Relaxed structures from a DFT study of randomly placed B atoms on N sites in HfN (Fm-3m); 2.9 per 100 lattice sites, or 6% of the N sites

They can include metastable forms, forms that only their symmetry keeps from distorting, and reference structures, such as a clean host or a free molecule. Many lattices were held, and may come from another functional. Learned potentials proposed many of the starting structures, and made any amorphous part.

A periodic cell (6 B, 104 Hf and 98 N atoms), relaxed in PBEsol with the lattice free:
208
Lattice="6.7603 -9.0223 6.7706 -11.2566 -6.7496 0.0124 4.5184 -6.7553 -11.2806" pbc="T T T"
N -4.481 -15.772 -9.006
Hf -4.478 -13.521 -9.007
N -2.231 -13.526 -9.032
Hf 0.015 -13.508 -9.024
N -4.507 -11.278 -9.015
Hf -2.24 -11.256 -9.022
N 0.034 -11.258 -9.027
Hf 2.281 -11.259 -9.02
N -2.216 -8.984 -9.016
Hf 0.026 -9.004 -9.017
N 2.272 -9.01 -9.018
Hf 4.52 -9.013 -9.023
Hf 2.266 -6.76 -9.033
N 4.525 -6.762 -9.03
N 0.004 -18.039 -6.797
Hf -4.499 -15.778 -6.754
N -2.25 -15.792 -6.778
Hf 0.019 -15.779 -6.765
N 2.286 -15.753 -6.803
N -4.504 -13.535 -6.762
Hf -2.228 -13.524 -6.756
N 0.04 -13.518 -6.785
Hf 2.277 -13.51 -6.773
N 4.524 -13.522 -6.772
Hf 6.773 -13.522 -6.751
N -6.74 -11.258 -6.783
B -2.232 -11.264 -6.761
Hf 0.025 -11.25 -6.764
N 2.286 -11.268 -6.769
Hf 4.534 -11.268 -6.762
N 6.783 -11.276 -6.761
Hf -2.239 -9.004 -6.751
N 0.03 -8.984 -6.769
Hf 2.279 -9.018 -6.764
N 4.519 -9.007 -6.771
N 2.263 -6.771 -6.79
Hf 4.503 -6.759 -6.778
Hf 0.024 -6.741 -6.758
Hf 2.26 -4.501 -6.775
Hf -2.237 -18.034 -6.74
Hf -4.488 -11.274 -6.749
N -4.514 -9.011 -6.738
N 0.008 -20.32 -4.498
Hf 2.272 -20.287 -4.509
N -2.273 -18.042 -4.496
Hf -0.001 -18.048 -4.501
B 2.281 -18.033 -4.504
Hf 4.534 -18.02 -4.512
N 6.796 -18.031 -4.497
N -4.51 -15.761 -4.496
Hf -2.245 -15.78 -4.499
B 0.01 -15.765 -4.502
Hf 2.292 -15.751 -4.509
N 4.564 -15.758 -4.501
Hf 6.802 -15.778 -4.507
N 9.045 -15.782 -4.506
Hf -4.49 -13.512 -4.516
N -2.252 -13.519 -4.482
Hf 0.014 -13.508 -4.519
N 2.285 -13.482 -4.528
Hf 4.532 -13.509 -4.519
N 6.774 -13.525 -4.505
Hf 9.017 -13.537 -4.512
Hf -6.745 -11.256 -4.508
N -4.487 -11.266 -4.478
Hf -2.225 -11.256 -4.499
Hf 2.277 -11.253 -4.52
N 4.506 -11.265 -4.502
Hf 6.746 -11.27 -4.509
N 0.04 -11.246 -4.484
N -6.726 -8.984 -4.493
Hf -4.481 -9.017 -4.491
N -2.238 -8.986 -4.484
Hf 0.005 -9.001 -4.514
N 2.251 -9.018 -4.501
Hf 4.501 -9.021 -4.521
N -4.503 -6.771 -4.482
N -0.011 -6.764 -4.504
Hf 2.259 -6.761 -4.524
N 4.529 -6.778 -4.53
Hf -2.257 -6.739 -4.51
Hf 0.003 -4.5 -4.512
B 2.257 -4.5 -4.509
Hf 0.015 -20.287 -2.257
Hf -2.245 -18.02 -2.254
N -4.481 -13.512 -2.267
Hf 2.259 -13.517 -2.253
N 4.534 -13.523 -2.265
Hf 6.783 -13.521 -2.261
N 9.028 -13.526 -2.264
N 2.26 -11.248 -2.27
N -4.502 -9.007 -2.253
N 0.011 -9.004 -2.255
N 4.505 -9.026 -2.272
N -2.251 -6.751 -2.255
Hf -0.005 -6.755 -2.255
N 2.235 -6.768 -2.254
Hf 4.505 -6.754 -2.261
Hf 0.007 -2.254 -2.256
N 0.004 -18.04 -2.205
Hf 2.275 -18.033 -2.243
Hf -4.51 -15.764 -2.239
N -2.256 -15.769 -2.226
Hf 0.022 -15.77 -2.24
N 2.285 -15.779 -2.228
Hf 4.524 -15.764 -2.248
N 6.773 -15.776 -2.248
Hf -2.234 -13.518 -2.241
N 0 -13.499 -2.25
Hf -4.487 -11.263 -2.232
N -2.238 -11.264 -2.239
Hf 0.012 -11.253 -2.235
Hf 4.514 -11.278 -2.246
N 6.763 -11.266 -2.248
N -6.729 -11.238 -2.246
N -9.003 -8.992 -2.225
Hf -6.755 -8.998 -2.249
Hf -2.244 -9.004 -2.24
Hf 2.264 -9.003 -2.247
Hf -4.498 -6.752 -2.238
N -6.75 -6.743 -2.242
Hf -2.258 -4.503 -2.241
N -0.012 -4.504 -2.237
Hf 2.261 -4.507 -2.247
N -2.237 -18 -0.006
Hf 0.005 -18.036 0.034
N -4.482 -15.784 0.01
Hf -2.243 -15.759 0.023
N -0.003 -15.793 0.032
Hf 2.264 -15.775 0.023
N 4.536 -15.776 0.002
Hf -4.499 -13.513 0.01
N -2.244 -13.51 0.006
Hf 0.01 -13.515 0.018
B 2.264 -13.517 0.009
Hf 4.517 -13.519 0.012
N 6.764 -13.522 -0.017
Hf -6.748 -11.25 0.019
Hf -2.245 -11.26 0.007
Hf 2.261 -11.26 0.009
N 4.533 -11.264 0.004
Hf 6.774 -11.28 0.011
N -4.485 -11.24 0.002
N -0.006 -11.244 0.005
Hf -9 -9.014 0.024
N -6.752 -8.989 0.008
Hf -4.498 -8.996 -0.006
N -2.25 -9.012 0.001
Hf -0.003 -8.995 0.003
N 2.235 -9.005 0.003
Hf 4.506 -9.017 0.005
N -9.002 -6.771 0.012
Hf -2.262 -6.754 0.005
N -0.014 -6.753 0.001
B 4.503 -6.759 0
Hf -6.754 -6.749 0
N -4.514 -6.745 0.01
Hf 2.248 -6.747 0.013
N -6.733 -4.51 -0.006
Hf -4.489 -4.499 0.012
N -2.249 -4.504 0.01
Hf -0.007 -4.508 0.013
N 2.236 -4.493 0.02
Hf -2.235 -2.254 0.004
N 0.018 -2.272 0.001
Hf 0.001 -0.031 -0.003
Hf -4.502 -11.266 2.242
Hf 0.013 -11.263 2.248
N -4.501 -9.01 2.248
Hf -2.248 -9.008 2.238
Hf -2.241 -18.013 2.273
Hf -4.499 -15.76 2.264
Hf 0.012 -15.757 2.283
N -2.244 -15.746 2.274
N -4.484 -13.511 2.289
Hf -2.247 -13.502 2.256
N -0.013 -13.51 2.28
Hf 2.249 -13.515 2.275
N 4.51 -13.521 2.287
N -2.247 -11.254 2.252
Hf 4.5 -11.283 2.254
N 6.743 -11.251 2.264
N -6.751 -11.248 2.296
N 2.256 -11.246 2.285
Hf -6.753 -9.009 2.258
N 0.005 -9.014 2.266
Hf 2.26 -9.003 2.254
N 4.51 -9.036 2.279
N -2.256 -6.756 2.259
Hf -0.007 -6.764 2.258
N 2.24 -6.761 2.282
Hf 4.511 -6.764 2.264
N 0.01 -4.512 2.266
Hf 2.255 -4.516 2.268
N -4.495 -15.775 4.52
Hf -2.243 -15.773 4.523
Hf -4.493 -13.526 4.537
N -2.245 -13.529 4.499
Hf 0.003 -13.514 4.522
N 2.252 -13.517 4.539
Hf -2.25 -11.265 4.512
N 0.024 -11.263 4.498
Hf 2.272 -11.265 4.533
N 4.52 -11.276 4.511
Hf 0.016 -9.016 4.522
N 2.261 -9.02 4.509
Hf 4.51 -9.025 4.529
N 4.511 -6.775 4.524

A periodic cell (6 B, 104 Hf and 98 N atoms), relaxed in PBEsol with the lattice free:
208
Lattice="-11.2608 0.0002 -6.7422 -4.5238 9.0157 9.0219 4.5234 9.0152 -9.0216" pbc="T T T"
N -6.747 8.992 -13.518
Hf -4.49 9.024 -13.505
N -6.744 6.783 -11.27
Hf -6.76 9.028 -11.272
N -6.722 11.275 -11.262
Hf -4.478 11.267 -11.27
Hf -4.488 6.758 -11.245
N -9.003 8.994 -11.235
N -4.511 9.011 -11.236
Hf -2.233 9.025 -11.247
N 0.033 9.012 -11.245
Hf -9.014 4.523 -9.004
B -6.752 4.509 -9.003
N -9.023 6.781 -9.001
Hf -6.75 6.766 -9.001
N -4.479 6.782 -8.998
Hf -2.232 6.758 -8.986
Hf -9.006 9.011 -8.988
N -6.753 9.018 -9.024
Hf -4.499 9.028 -8.99
N -2.242 9.009 -8.982
Hf 0.018 9.021 -9
N 2.265 8.996 -9.041
N -9.024 11.249 -8.996
Hf -6.75 11.277 -9.004
N -4.483 11.277 -9.022
Hf -2.236 11.269 -8.994
Hf -9.003 13.514 -9.003
N -6.73 13.523 -9.049
N -11.243 2.254 -6.771
Hf -8.99 2.264 -6.75
Hf -9.004 6.75 -6.753
Hf 0.009 6.747 -6.757
N 2.258 6.743 -6.764
N -0.009 8.995 -6.756
Hf 2.247 9.006 -6.768
B -6.757 11.261 -6.752
N -2.243 11.27 -6.75
Hf 0.013 11.266 -6.762
B 2.269 11.268 -6.773
Hf -6.756 13.544 -6.771
N -4.465 13.541 -6.766
Hf -2.227 13.523 -6.754
N -6.73 15.798 -6.771
N -6.747 2.255 -6.748
N -9.025 4.507 -6.731
Hf -6.752 4.5 -6.742
N -4.481 4.502 -6.731
Hf -2.236 4.507 -6.732
Hf -4.505 6.748 -6.75
N -6.753 6.759 -6.725
N -2.25 6.767 -6.746
N -9.026 8.997 -6.741
Hf -6.753 9.009 -6.745
N -4.486 8.997 -6.743
Hf -2.245 9.02 -6.734
Hf -9.016 11.263 -6.734
Hf -4.5 11.269 -6.745
N -9.048 13.521 -6.742
Hf -8.999 15.785 -6.738
Hf -11.262 2.253 -4.511
N -9.006 2.276 -4.5
Hf -6.74 2.271 -4.489
N -4.477 2.272 -4.503
N -11.244 4.525 -4.507
Hf -8.999 4.518 -4.482
N -6.749 4.521 -4.474
Hf -4.498 4.518 -4.485
N -2.254 4.504 -4.498
Hf -0.004 4.511 -4.507
Hf 2.257 6.746 -4.506
Hf -11.263 6.774 -4.509
N -9.009 6.759 -4.495
Hf -6.753 6.753 -4.483
N -4.506 6.763 -4.497
Hf -2.249 6.759 -4.502
N 0.005 6.766 -4.503
N -11.264 9.023 -4.497
Hf -9.01 9.006 -4.492
N -6.757 8.98 -4.475
Hf -4.503 9.009 -4.499
N -2.249 9.016 -4.492
Hf 0.011 9.019 -4.512
Hf -6.755 11.239 -4.468
Hf -11.287 11.268 -4.502
N -9.047 11.253 -4.471
N -4.471 11.252 -4.48
Hf -2.238 11.266 -4.504
N 0 11.273 -4.487
Hf 2.262 11.264 -4.516
N -11.293 13.522 -4.513
Hf -9.02 13.516 -4.488
B -6.757 13.521 -4.486
Hf -4.489 13.517 -4.498
N -2.22 13.525 -4.502
Hf 0.033 13.522 -4.511
Hf -11.285 15.769 -4.493
N -9.054 15.778 -4.471
Hf -6.753 15.776 -4.489
N -4.467 15.776 -4.502
Hf -4.506 2.248 -2.255
N -2.256 2.252 -2.271
Hf -0.005 2.263 -2.266
Hf -11.272 4.507 -2.266
Hf -2.261 4.511 -2.263
N -0.015 4.509 -2.254
N -11.249 6.756 -2.261
N -2.259 6.76 -2.257
Hf -0.011 6.762 -2.253
Hf -11.268 9.006 -2.253
N 0.008 9.011 -2.259
N -11.267 11.251 -2.257
N -2.257 11.273 -2.258
Hf -2.254 13.521 -2.251
N -0.006 13.504 -2.264
Hf -4.524 15.777 -2.251
N -2.276 15.779 -2.252
Hf -0.003 15.779 -2.258
N -6.754 2.274 -2.217
N -13.51 4.509 -2.238
N -9.016 4.506 -2.237
Hf -6.756 4.515 -2.223
N -4.51 4.505 -2.24
Hf -8.999 6.764 -2.24
N -6.752 6.759 -2.239
Hf -4.504 6.764 -2.239
N -9.016 9.02 -2.243
Hf -6.758 9.001 -2.223
N -4.506 9.018 -2.248
Hf -2.252 9.017 -2.249
N -6.762 11.249 -2.198
Hf -9.015 11.274 -2.227
Hf -4.508 11.27 -2.236
Hf -0.006 11.259 -2.243
Hf -11.278 13.525 -2.24
N -9.016 13.524 -2.234
Hf -6.755 13.515 -2.227
N -4.493 13.523 -2.227
N -6.77 15.778 -2.198
Hf -0.01 0.004 -0.004
N -4.524 2.255 -0.01
Hf -2.26 2.25 -0.013
Hf -9.007 4.506 0.009
N -6.755 4.507 0.023
Hf -4.502 4.504 0.007
N -2.258 4.526 -0.022
Hf -0.013 4.505 -0.004
B -13.524 6.763 0.019
Hf -11.264 6.759 0.003
N -8.996 6.757 0.021
Hf -6.746 6.765 0.014
N -4.495 6.757 0.008
Hf -2.254 6.774 -0.016
N 0.001 6.76 -0.008
Hf -13.526 9.021 0.009
N -11.248 9.014 -0.008
Hf -9.004 9.004 0.004
N -6.759 9.023 0.02
Hf -4.507 9.01 0.005
N -2.262 9.02 0
Hf -0.014 9.013 -0.006
N -13.546 11.274 0.024
Hf -11.273 11.27 0.012
N -9 11.25 0.022
Hf -6.754 11.268 0.038
N -4.519 11.268 0.009
Hf -2.274 11.271 -0.001
N -0.022 11.274 -0.002
Hf -9.014 13.526 0.024
N -6.746 13.521 0.041
Hf -4.498 13.525 0.018
N -2.257 13.518 -0.001
Hf -0.019 13.526 -0.019
N -4.518 15.779 0.005
Hf -2.275 15.766 0.002
N -0.017 15.777 0.011
Hf -2.26 4.514 2.247
Hf -4.505 6.777 2.25
N -2.251 6.781 2.225
Hf -2.26 9.027 2.244
Hf -2.283 13.511 2.248
N -4.515 4.527 2.26
Hf -9.017 6.772 2.277
N -6.761 6.756 2.268
N -13.55 9.036 2.274
Hf -11.277 9.027 2.264
N -9.001 9.019 2.25
Hf -6.75 9.012 2.267
N -4.503 9.022 2.263
Hf -9.028 11.271 2.271
N -6.771 11.27 2.27
Hf -4.51 11.271 2.261
N -2.265 11.269 2.259
N -4.522 13.519 2.268
Hf -6.756 6.764 4.518
N -4.519 6.758 4.492
Hf -2.262 6.769 4.494
B -11.276 9.023 4.53
Hf -9.009 9.019 4.527
N -6.744 9.016 4.513
Hf -4.497 9.01 4.515
N -2.251 9.039 4.488
Hf -6.761 11.273 4.507
N -4.511 11.267 4.511
Hf -2.263 11.286 4.514
N -2.284 13.523 4.492
Hf -6.775 9.013 6.758
N -4.53 9.037 6.769

A periodic cell (6 B, 104 Hf and 98 N atoms), relaxed in PBEsol with the lattice free:
208
Lattice="0.0003 -9.0059 9.008 -4.5204 9.0329 9.0349 -13.5056 -2.2441 -2.2451" pbc="T T T"
Hf -13.499 -2.246 -2.226
Hf -13.487 -4.487 0.005
N -8.999 -2.255 0.002
N -13.509 -2.234 0.022
Hf -11.253 -2.243 0.007
Hf -13.491 0.018 0.027
N -11.247 0.012 0.012
Hf -9.007 -0.006 0.003
N -6.75 -0.018 0
Hf -4.502 -0.009 -0.006
N -2.251 0.011 0.027
N -8.993 -4.502 2.248
N -6.77 -2.263 2.222
Hf -4.5 -2.255 2.239
N -4.5 0.008 2.22
Hf -13.494 -6.733 2.258
N -13.483 -4.465 2.251
Hf -11.238 -4.494 2.263
Hf -13.487 -2.223 2.27
N -11.251 -2.241 2.263
Hf -9.017 -2.248 2.253
N -2.226 -2.229 2.256
N -13.494 0.027 2.279
Hf -11.245 0.014 2.267
N -8.992 0.003 2.256
Hf -6.749 -0.022 2.262
Hf -2.254 0.009 2.282
N -6.779 2.215 2.258
Hf -13.498 2.27 2.29
N -11.254 2.27 2.272
Hf -9.018 2.252 2.257
N -8.985 -6.751 4.507
B -13.502 -6.739 4.519
Hf -11.242 -6.742 4.516
Hf -13.492 -4.475 4.521
N -11.237 -4.472 4.516
Hf -9.008 -4.499 4.498
N -6.768 -4.526 4.482
Hf -4.507 -4.511 4.5
N -2.247 -4.497 4.491
Hf -6.767 -2.253 4.481
B -4.503 -2.252 4.505
N -13.528 -2.21 4.525
Hf -11.279 -2.227 4.516
N -9.03 -2.248 4.508
Hf -2.238 -2.235 4.518
N -15.749 0.027 4.55
Hf -13.501 0.038 4.525
N -11.268 0.018 4.521
Hf -9.034 0.011 4.512
N -6.8 -0.002 4.499
Hf -4.507 0.008 4.512
N -2.216 0.018 4.525
Hf -6.772 2.245 4.519
Hf -15.77 2.276 4.533
N -13.534 2.285 4.538
Hf -11.289 2.266 4.52
N -9.035 2.265 4.515
B -4.507 2.27 4.519
Hf -2.246 2.274 4.52
N -15.779 4.529 4.535
Hf -13.519 4.528 4.529
N -11.266 4.521 4.523
Hf -9.026 4.513 4.525
N -6.792 4.492 4.562
N -6.75 -6.771 6.738
Hf -4.513 -6.76 6.741
N -9.032 -4.492 6.745
Hf -6.77 -4.493 6.747
N -6.787 -2.224 6.739
Hf -6.756 0.019 6.738
N -13.503 -9.009 6.79
Hf -11.255 -8.997 6.765
N -9.01 -9 6.757
N -2.271 -6.752 6.776
Hf -13.491 -6.74 6.781
N -11.229 -6.743 6.787
Hf -8.993 -6.744 6.766
N -13.51 -4.466 6.794
Hf -11.273 -4.49 6.767
N -4.504 -4.521 6.756
Hf -2.25 -4.481 6.764
Hf -4.522 -2.251 6.768
Hf -13.511 -2.217 6.778
N -11.261 -2.234 6.771
Hf -9.019 -2.244 6.76
N -2.256 -2.217 6.786
Hf -15.769 0.03 6.797
N -13.526 0.029 6.777
Hf -11.275 0.02 6.776
N -9.013 0.011 6.765
N -4.509 0.01 6.807
Hf -2.261 0.024 6.764
N -15.769 2.284 6.783
Hf -13.515 2.272 6.781
N -11.272 2.273 6.772
Hf -9.034 2.263 6.771
N -6.789 2.263 6.785
Hf -4.515 2.278 6.787
Hf -15.773 4.537 6.793
N -13.526 4.527 6.78
Hf -11.277 4.526 6.782
N -9.02 4.522 6.769
Hf -6.763 4.512 6.799
N -4.516 4.537 6.787
Hf -13.522 6.783 6.784
N -11.266 6.771 6.773
N -6.771 6.758 6.816
Hf -4.52 6.777 6.789
N -9.023 -6.765 9.017
Hf -6.757 -6.76 9.007
N -4.48 -6.766 8.993
N -13.508 -6.733 9.048
Hf -11.271 -6.741 9.034
Hf -2.235 -6.74 9.017
N -15.756 -4.479 9.035
Hf -13.509 -4.481 9.041
N -11.271 -4.487 9.022
Hf -9.021 -4.491 9.02
B -6.763 -4.503 9.006
Hf -4.506 -4.491 9.016
N -2.251 -4.494 9.039
Hf -15.746 -2.22 9.037
N -13.519 -2.229 9.033
Hf -11.293 -2.233 9.024
N -9.053 -2.22 9.004
Hf -6.763 -2.217 9.006
N -4.467 -2.218 9.029
Hf -2.233 -2.237 9.032
N -15.777 0.034 9.045
Hf -13.519 0.028 9.032
N -11.261 0.018 9.028
Hf -9.019 0.022 9.013
Hf -4.517 0.024 9.036
N -2.27 0.016 9.023
N -6.768 0.059 8.979
Hf -15.771 2.285 9.027
N -13.524 2.278 9.036
Hf -11.271 2.273 9.026
N -9.014 2.274 9.029
Hf -6.766 2.295 9.028
N -4.515 2.273 9.046
N -15.765 4.536 9.047
Hf -13.522 4.531 9.034
N -11.27 4.517 9.023
Hf -9.025 4.522 9.016
N -6.767 4.539 9.041
Hf -4.514 4.533 9.034
Hf -11.271 6.762 9.019
N -9.019 6.779 9.013
N -4.521 6.779 9.033
Hf -6.766 6.783 9.052
N -15.754 -6.708 11.29
Hf -4.51 -6.742 11.259
N -2.236 -6.741 11.257
Hf -15.749 -4.466 11.286
N -13.521 -4.479 11.29
Hf -11.289 -4.484 11.276
N -9.051 -4.507 11.291
Hf -6.76 -4.512 11.294
N -4.467 -4.482 11.273
Hf -2.236 -4.488 11.289
N -15.764 -2.214 11.296
Hf -13.52 -2.223 11.286
N -11.278 -2.233 11.278
Hf -9.025 -2.236 11.275
B -6.767 -2.235 11.276
Hf -4.506 -2.23 11.293
Hf -15.761 0.035 11.292
N -13.528 0.027 11.289
Hf -11.292 0.018 11.275
N -9.056 0.029 11.261
Hf -6.767 0.041 11.26
N -4.477 0.042 11.276
N -15.754 2.288 11.276
Hf -13.512 2.281 11.287
N -11.262 2.272 11.279
Hf -9.021 2.269 11.282
N -6.768 2.319 11.273
Hf -4.517 2.287 11.295
Hf -11.272 4.53 11.268
N -9.016 4.51 11.267
N -4.518 4.535 11.279
Hf -6.768 4.56 11.281
Hf -4.52 -4.475 13.534
N -9.057 -2.26 13.536
Hf -15.763 -2.228 13.55
N -13.534 -2.222 13.537
Hf -11.297 -2.231 13.535
N -15.765 0.019 13.546
Hf -13.528 0.027 13.544
N -11.287 0.022 13.531
Hf -9.03 0.006 13.536
B -6.77 0.031 13.546
Hf -4.511 0.029 13.535
Hf -11.271 2.266 13.527
N -9.033 2.272 13.527
Hf -6.768 2.285 13.544
N -4.5 2.288 13.529
Hf -6.767 -2.252 13.552
N -4.475 -2.228 13.558
N -15.774 -2.216 15.797
Hf -9.023 -2.23 15.774
Hf -11.288 0.008 15.785
N -9.039 0.022 15.799
Hf -6.765 0.016 15.801
N -4.501 0.01 15.811
Hf -4.518 2.274 15.791
